Relaxed crystal structures

CdGa4As4S (R3m), relaxed in r2SCAN+rVV10:
{"group": "R3m", "cell": {"a": 4.004, "c": 49.583}, "sites": [["Cd", "3a", 0, 0, 0], ["Ga", "3a", 0, 0, 0.1996], ["Ga", "3a", 0, 0, 0.4016], ["Ga", "3a", 0, 0, 0.5984], ["Ga", "3a", 0, 0, 0.8006], ["As", "3a", 0, 0, 0.052], ["As", "3a", 0, 0, 0.2492], ["As", "3a", 0, 0, 0.4511], ["As", "3a", 0, 0, 0.8501], ["S", "3a", 0, 0, 0.6448]]}

Ga2SbP (I-42d), relaxed in r2SCAN+rVV10:
{"group": "I-42d", "cell": {"a": 5.773, "c": 11.451}, "sites": [["Ga", "8d", 0.2875, 0.25, 0.125], ["Sb", "4a", 0, 0, 0], ["P", "4b", 0, 0, 0.5]]}

Ga3SiCN3 (Pm), relaxed in r2SCAN+rVV10:
{"group": "Pm", "cell": {"a": 5.133, "b": 3.139, "c": 5.446, "beta": 90.33}, "sites": [["Ga", "1a", 0, 0, 0], ["Ga", "1a", 0.4957, 0, 0.6673], ["Ga", "1b", 0.5002, 0.5, 0.1747], ["Si", "1b", 0.9971, 0.5, 0.5008], ["C", "1a", 0.8828, 0, 0.6504], ["N", "1a", 0.3804, 0, 0.0061], ["N", "1b", 0.3447, 0.5, 0.5007], ["N", "1b", 0.8839, 0.5, 0.1906]]}

Ga3SiCN3 (P3m1), relaxed in r2SCAN+rVV10:
{"group": "P3m1", "cell": {"a": 3.141, "c": 10.299}, "sites": [["Si", "1a", 0, 0, 0], ["N", "1a", 0, 0, 0.1761], ["Ga", "1b", "1/3", "2/3", 0.2431], ["N", "1b", "1/3", "2/3", 0.4293], ["Ga", "1a", 0, 0, 0.4963], ["N", "1a", 0, 0, 0.6824], ["Ga", "1b", "1/3", "2/3", 0.7508], ["C", "1b", "1/3", "2/3", 0.9482]]}

GaN (P63mc), relaxed in r2SCAN+rVV10:
{"group": "P6_3mc", "cell": {"a": 3.176, "c": 5.173}, "sites": [["Ga", "2b", "1/3", "2/3", 0], ["N", "2b", "1/3", "2/3", 0.3767]]}
